Relaxed structures from a DFT study of CH3N(CH2)CH2CH(CH3)O adsorbed on Ni-terminated δ-Ni2Si(100) (axes b < a < c)

They can include metastable forms and reference structures, such as a clean host or a free molecule. Learned potentials proposed many of the starting structures, and made any amorphous part.

A slab (C5H11NNi48OSi24), relaxed in rev-vdW-DF2 with the first 32 atoms held:
90
Lattice="10.2355 0 0 -0.551 10.2207 0 0 0 25" pbc="T T F"
Ni 0.311 1.679 6
Ni 7.85 4.234 6
Ni 5.154 6.789 6
Ni 2.457 9.344 6
Ni 4.737 0.949 6.646
Ni 2.041 3.504 6.646
Ni 9.58 6.059 6.646
Ni 6.883 8.614 6.646
Si 9.008 0.055 6.872
Si 6.311 2.61 6.872
Si 3.615 5.165 6.872
Si 0.918 7.72 6.872
Si 2.542 1.332 7.232
Si -0.155 3.887 7.232
Si 7.384 6.443 7.232
Si 4.687 8.998 7.232
Ni 8.507 2.226 7.459
Ni 5.81 4.782 7.459
Ni 3.114 7.337 7.459
Ni 0.417 9.892 7.459
Ni 6.777 0.401 8.104
Ni 4.081 2.956 8.104
Ni 1.384 5.511 8.104
Ni 8.923 8.067 8.104
Ni 0.762 2.154 8.508
Ni 8.3 4.709 8.508
Ni 5.604 7.264 8.508
Ni 2.907 9.819 8.508
Ni 9.268 0.329 9.154
Ni 6.571 2.884 9.154
Ni 3.874 5.439 9.154
Ni 1.178 7.994 9.154
Si 4.998 1.215 9.339
Si 2.303 3.767 9.272
Si 9.829 6.345 9.336
Si 7.139 8.889 9.351
Si 8.74 2.454 9.795
Si 6.045 5.023 9.78
Si 3.329 7.581 9.799
Si 0.641 10.13 9.778
Ni 2.78 1.581 9.929
Ni 0.082 4.143 9.852
Ni 7.607 6.689 9.933
Ni 4.919 9.24 9.925
Ni 7.187 0.849 10.541
Ni 4.531 3.38 10.538
Ni 9.316 8.504 10.517
Ni 1.78 5.951 10.591
Ni 7.897 4.26 11.036
Ni 0.384 1.719 11.081
Ni 5.167 6.819 11.053
Ni 2.482 9.387 11.08
Ni 2.058 3.506 11.483
Ni 4.679 0.944 11.576
Ni 9.566 6.012 11.57
Ni 6.846 8.59 11.58
Si -0.136 3.861 12.125
Si 3.605 5.125 12.079
Ni 8.496 2.193 12.237
Ni 5.82 4.743 12.228
Si 0.83 7.627 12.197
Ni 0.346 9.827 12.198
Si 2.466 1.28 12.283
Si 6.258 2.525 12.25
Si 7.369 6.421 12.261
Ni 3.068 7.314 12.266
Si 4.65 8.99 12.252
Si 8.361 10.193 12.322
Ni 6.716 0.362 12.9
Ni 4.076 2.998 12.91
Ni 8.879 8.01 12.882
Ni 1.45 5.446 13.058
O 2.745 1.842 13.944
H 0.774 2.433 14.24
C 1.699 2.318 14.836
C 1.913 6.091 14.84
N 1.278 4.826 14.94
H 3.148 3.892 15.116
H 9.582 5.66 15.083
H 2.974 6.106 15.101
H 9.634 3.886 15.204
H 1.325 6.938 15.202
H 1.215 0.302 15.419
C 2.105 3.686 15.408
C -0.09 4.814 15.495
C 1.486 1.254 15.899
H 2.403 1.105 16.489
H 2.049 3.675 16.513
H 0.669 1.547 16.578
H -0.041 4.883 16.596

A slab (C5H11NNi48OSi24), relaxed in rev-vdW-DF2 with the first 32 atoms held:
90
Lattice="10.2355 0 0 -0.551 10.2207 0 0 0 25" pbc="T T F"
Ni 0.311 1.679 6
Ni 7.85 4.234 6
Ni 5.154 6.789 6
Ni 2.457 9.344 6
Ni 4.737 0.949 6.646
Ni 2.041 3.504 6.646
Ni 9.58 6.059 6.646
Ni 6.883 8.614 6.646
Si 9.008 0.055 6.872
Si 6.311 2.61 6.872
Si 3.615 5.165 6.872
Si 0.918 7.72 6.872
Si 2.542 1.332 7.232
Si -0.155 3.887 7.232
Si 7.384 6.443 7.232
Si 4.687 8.998 7.232
Ni 8.507 2.226 7.459
Ni 5.81 4.782 7.459
Ni 3.114 7.337 7.459
Ni 0.417 9.892 7.459
Ni 6.777 0.401 8.104
Ni 4.081 2.956 8.104
Ni 1.384 5.511 8.104
Ni 8.923 8.067 8.104
Ni 0.762 2.154 8.508
Ni 8.3 4.709 8.508
Ni 5.604 7.264 8.508
Ni 2.907 9.819 8.508
Ni 9.268 0.329 9.154
Ni 6.571 2.884 9.154
Ni 3.874 5.439 9.154
Ni 1.178 7.994 9.154
Si 4.993 1.222 9.332
Si 7.143 8.885 9.334
Si 2.294 3.781 9.354
Si 9.845 6.331 9.356
Si 8.737 2.467 9.792
Si 6.029 5.039 9.781
Si 3.331 7.571 9.798
Si 0.653 10.126 9.788
Ni 2.779 1.579 9.934
Ni 0.079 4.136 9.931
Ni 7.623 6.689 9.923
Ni 4.924 9.249 9.91
Ni 4.489 3.403 10.52
Ni 9.346 8.499 10.527
Ni 7.201 0.835 10.588
Ni 1.817 5.964 10.564
Ni 7.854 4.27 11.041
Ni 5.197 6.898 11.008
Ni 2.539 9.391 11.024
Ni 0.337 1.685 11.051
Ni 4.761 0.915 11.58
Ni 1.999 3.447 11.584
Ni 9.527 6.018 11.582
Ni 6.879 8.629 11.58
Si 6.256 2.623 12.096
Ni 8.485 2.21 12.231
Ni 5.733 4.817 12.197
Ni 0.431 9.828 12.22
Si 8.434 10.216 12.196
Si 2.554 1.282 12.261
Si -0.19 3.854 12.257
Si 3.491 5.065 12.282
Si 7.337 6.46 12.264
Ni 3.044 7.265 12.263
Si 0.825 7.606 12.276
Si 4.764 9.035 12.264
Ni 4.053 2.917 12.865
Ni 1.298 5.429 12.923
Ni 8.887 8.03 12.887
Ni 6.801 0.511 13.072
O 4.202 8.274 13.706
H 3.172 9.759 14.728
C 7.599 0.678 14.84
C 3.864 8.921 14.943
N 6.202 0.484 14.99
H 5.846 2.564 15.025
H 7.971 1.66 15.142
H 7.676 10.051 15.13
H 4.386 1.557 15.21
H 2.308 7.482 15.312
H 5.94 8.667 15.42
C 5.447 1.651 15.484
C 5.165 9.434 15.568
C 3.182 7.899 15.834
H 3.87 7.071 16.068
H 5.543 1.711 16.584
H 5.022 9.59 16.654
H 2.846 8.365 16.771

A slab (C5H11NNi48OSi24), relaxed in rev-vdW-DF2 with the first 32 atoms held:
90
Lattice="10.2355 0 0 -0.551 10.2207 0 0 0 25" pbc="T T F"
Ni 0.311 1.679 6
Ni 7.85 4.234 6
Ni 5.154 6.789 6
Ni 2.457 9.344 6
Ni 4.737 0.949 6.646
Ni 2.041 3.504 6.646
Ni 9.58 6.059 6.646
Ni 6.883 8.614 6.646
Si 9.008 0.055 6.872
Si 6.311 2.61 6.872
Si 3.615 5.165 6.872
Si 0.918 7.72 6.872
Si 2.542 1.332 7.232
Si -0.155 3.887 7.232
Si 7.384 6.443 7.232
Si 4.687 8.998 7.232
Ni 8.507 2.226 7.459
Ni 5.81 4.782 7.459
Ni 3.114 7.337 7.459
Ni 0.417 9.892 7.459
Ni 6.777 0.401 8.104
Ni 4.081 2.956 8.104
Ni 1.384 5.511 8.104
Ni 8.923 8.067 8.104
Ni 0.762 2.154 8.508
Ni 8.3 4.709 8.508
Ni 5.604 7.264 8.508
Ni 2.907 9.819 8.508
Ni 9.268 0.329 9.154
Ni 6.571 2.884 9.154
Ni 3.874 5.439 9.154
Ni 1.178 7.994 9.154
Si 4.991 1.225 9.348
Si 9.84 6.327 9.324
Si 7.139 8.885 9.31
Si 2.3 3.775 9.351
Si 8.726 2.481 9.783
Si 6.035 5.018 9.78
Si 3.352 7.568 9.792
Si 0.646 10.129 9.793
Ni 2.769 1.572 9.928
Ni 0.081 4.135 9.923
Ni 7.627 6.697 9.912
Ni 4.92 9.244 9.909
Ni 7.174 0.842 10.537
Ni 4.476 3.376 10.518
Ni 1.804 5.952 10.535
Ni 9.35 8.501 10.562
Ni 0.334 1.715 11.044
Ni 2.497 9.365 11.045
Ni 7.907 4.329 11.063
Ni 5.231 6.834 11.082
Ni 6.927 8.564 11.536
Ni 4.717 0.906 11.582
Ni 1.996 3.478 11.58
Ni 9.544 6.122 11.562
Si 8.963 0.033 12.09
Ni 8.463 2.237 12.195
Ni 5.745 4.699 12.165
Ni 3.112 7.299 12.228
Si 0.881 7.667 12.229
Si 4.713 8.966 12.226
Ni 0.403 9.868 12.231
Si 2.52 1.309 12.254
Si 6.223 2.505 12.304
Si -0.194 3.924 12.252
Si 3.524 5.077 12.278
Si 7.335 6.362 12.261
Ni 6.791 0.332 12.896
Ni 4.022 2.903 12.893
Ni 1.336 5.495 12.891
Ni 8.963 8.217 13.111
O 7.714 6.705 13.929
H 5.935 7.587 14.55
H 6.48 10.015 14.626
H 5.691 5.099 14.685
C 9.246 8.99 14.948
H -0.532 9.984 14.912
C 6.751 6.964 14.968
H -0.294 8.227 15.328
H 8.261 0.829 15.471
C 6.196 5.654 15.494
C 7.158 10.107 15.558
N 8.05 9.001 15.685
H 7.006 5.021 15.89
C 7.48 7.727 16.081
H 5.459 5.839 16.291
H 6.46 10.148 16.406
H 8.297 7.088 16.456
H 6.771 7.901 16.906

A slab (C5H11NNi48OSi24), relaxed in rev-vdW-DF2 with the first 32 atoms held:
90
Lattice="10.2355 0 0 -0.551 10.2207 0 0 0 25" pbc="T T F"
Ni 0.311 1.679 6
Ni 7.85 4.234 6
Ni 5.154 6.789 6
Ni 2.457 9.344 6
Ni 4.737 0.949 6.646
Ni 2.041 3.504 6.646
Ni 9.58 6.059 6.646
Ni 6.883 8.614 6.646
Si 9.008 0.055 6.872
Si 6.311 2.61 6.872
Si 3.615 5.165 6.872
Si 0.918 7.72 6.872
Si 2.542 1.332 7.232
Si -0.155 3.887 7.232
Si 7.384 6.443 7.232
Si 4.687 8.998 7.232
Ni 8.507 2.226 7.459
Ni 5.81 4.782 7.459
Ni 3.114 7.337 7.459
Ni 0.417 9.892 7.459
Ni 6.777 0.401 8.104
Ni 4.081 2.956 8.104
Ni 1.384 5.511 8.104
Ni 8.923 8.067 8.104
Ni 0.762 2.154 8.508
Ni 8.3 4.709 8.508
Ni 5.604 7.264 8.508
Ni 2.907 9.819 8.508
Ni 9.268 0.329 9.154
Ni 6.571 2.884 9.154
Ni 3.874 5.439 9.154
Ni 1.178 7.994 9.154
Si 4.993 1.224 9.329
Si 7.144 8.885 9.333
Si 2.296 3.783 9.357
Si 9.845 6.329 9.354
Si 8.735 2.468 9.798
Si 6.028 5.032 9.787
Si 3.331 7.568 9.8
Si 0.658 10.124 9.788
Ni 2.777 1.582 9.927
Ni 0.08 4.135 9.93
Ni 7.622 6.687 9.922
Ni 4.925 9.248 9.903
Ni 4.491 3.401 10.525
Ni 9.345 8.496 10.522
Ni 7.195 0.838 10.58
Ni 1.812 5.963 10.565
Ni 0.337 1.684 11.049
Ni 5.192 6.88 11.011
Ni 2.558 9.394 11.027
Ni 7.848 4.259 11.051
Ni 4.762 0.935 11.572
Ni 2.001 3.447 11.585
Ni 9.528 6.015 11.58
Ni 6.854 8.621 11.576
Ni 8.48 2.197 12.243
Si 6.25 2.613 12.175
Ni 5.733 4.811 12.216
Ni 0.439 9.822 12.207
Si 8.444 10.208 12.152
Si 2.559 1.285 12.256
Si -0.194 3.846 12.254
Si 3.493 5.066 12.292
Si 7.341 6.45 12.253
Ni 3.044 7.268 12.262
Si 0.822 7.598 12.29
Si 4.726 9.053 12.26
Ni 4.051 2.918 12.883
Ni 1.298 5.423 12.925
Ni 8.877 8.035 12.876
Ni 6.833 0.486 13.055
O 4.095 8.422 13.745
H 5.412 6.967 14.395
C 7.499 0.835 14.848
C 4.88 7.85 14.805
N 6.336 0.028 14.929
H 6.951 8.531 14.907
H 4.236 0.137 15.128
H 8.438 0.344 15.115
H 5.087 1.704 15.188
H 7.38 1.856 15.218
C 5.974 8.835 15.313
C 5.128 0.653 15.502
H 3.195 6.682 15.457
C 3.921 7.387 15.888
H 3.37 8.232 16.326
H 6.019 8.781 16.418
H 5.173 0.59 16.604
H 4.474 6.871 16.687

A slab (C5H11NNi48OSi24), relaxed in rev-vdW-DF2 with the first 32 atoms held:
90
Lattice="10.2355 0 0 -0.551 10.2207 0 0 0 25" pbc="T T F"
Ni 0.311 1.679 6
Ni 7.85 4.234 6
Ni 5.154 6.789 6
Ni 2.457 9.344 6
Ni 4.737 0.949 6.646
Ni 2.041 3.504 6.646
Ni 9.58 6.059 6.646
Ni 6.883 8.614 6.646
Si 9.008 0.055 6.872
Si 6.311 2.61 6.872
Si 3.615 5.165 6.872
Si 0.918 7.72 6.872
Si 2.542 1.332 7.232
Si -0.155 3.887 7.232
Si 7.384 6.443 7.232
Si 4.687 8.998 7.232
Ni 8.507 2.226 7.459
Ni 5.81 4.782 7.459
Ni 3.114 7.337 7.459
Ni 0.417 9.892 7.459
Ni 6.777 0.401 8.104
Ni 4.081 2.956 8.104
Ni 1.384 5.511 8.104
Ni 8.923 8.067 8.104
Ni 0.762 2.154 8.508
Ni 8.3 4.709 8.508
Ni 5.604 7.264 8.508
Ni 2.907 9.819 8.508
Ni 9.268 0.329 9.154
Ni 6.571 2.884 9.154
Ni 3.874 5.439 9.154
Ni 1.178 7.994 9.154
Si 4.988 1.214 9.275
Si 2.293 3.784 9.374
Si 9.846 6.332 9.361
Si 7.144 8.884 9.351
Si 8.742 2.467 9.781
Si 6.025 5.035 9.786
Si 3.332 7.559 9.802
Si 0.642 10.122 9.8
Ni 2.768 1.575 9.916
Ni 0.083 4.135 9.943
Ni 7.624 6.69 9.924
Ni 4.921 9.243 9.913
Ni 4.462 3.392 10.54
Ni 9.328 8.504 10.536
Ni 7.213 0.815 10.573
Ni 1.81 5.957 10.568
Ni 0.354 1.714 11.039
Ni 7.874 4.287 11.036
Ni 5.215 6.909 11.002
Ni 2.517 9.353 11.029
Ni 4.718 0.923 11.483
Ni 2.048 3.423 11.619
Ni 9.543 6.033 11.589
Ni 6.886 8.643 11.605
Si 6.286 2.622 11.982
Ni 8.502 2.215 12.207
Ni 5.747 4.822 12.18
Ni 0.394 9.851 12.21
Si 2.562 1.27 12.254
Si -0.165 3.861 12.269
Si 7.353 6.465 12.263
Ni 3.072 7.212 12.276
Si 0.852 7.63 12.268
Si 4.758 9.059 12.267
Si 8.936 0.005 12.38
Si 3.51 4.997 12.357
Ni 1.314 5.435 12.929
Ni 8.901 8.033 12.912
Ni 6.697 0.531 12.975
Ni 4.197 2.814 12.986
O 4.098 8.371 13.669
H 3.767 0.325 14.674
C 5.141 2.32 14.659
N 5.761 0.94 14.779
H 5.951 3.044 14.822
H 6.384 8.332 15.076
C 4.246 8.731 15.058
C 4.67 0.026 15.229
H 7.59 1.729 15.487
H 4.402 2.444 15.476
H 5.359 6.945 15.492
C 5.475 8.031 15.618
H 3.345 8.325 15.553
C 6.833 1.004 15.81
H 7.313 0.026 15.924
H 4.482 0.234 16.301
H 5.598 8.249 16.689
H 6.407 1.324 16.78
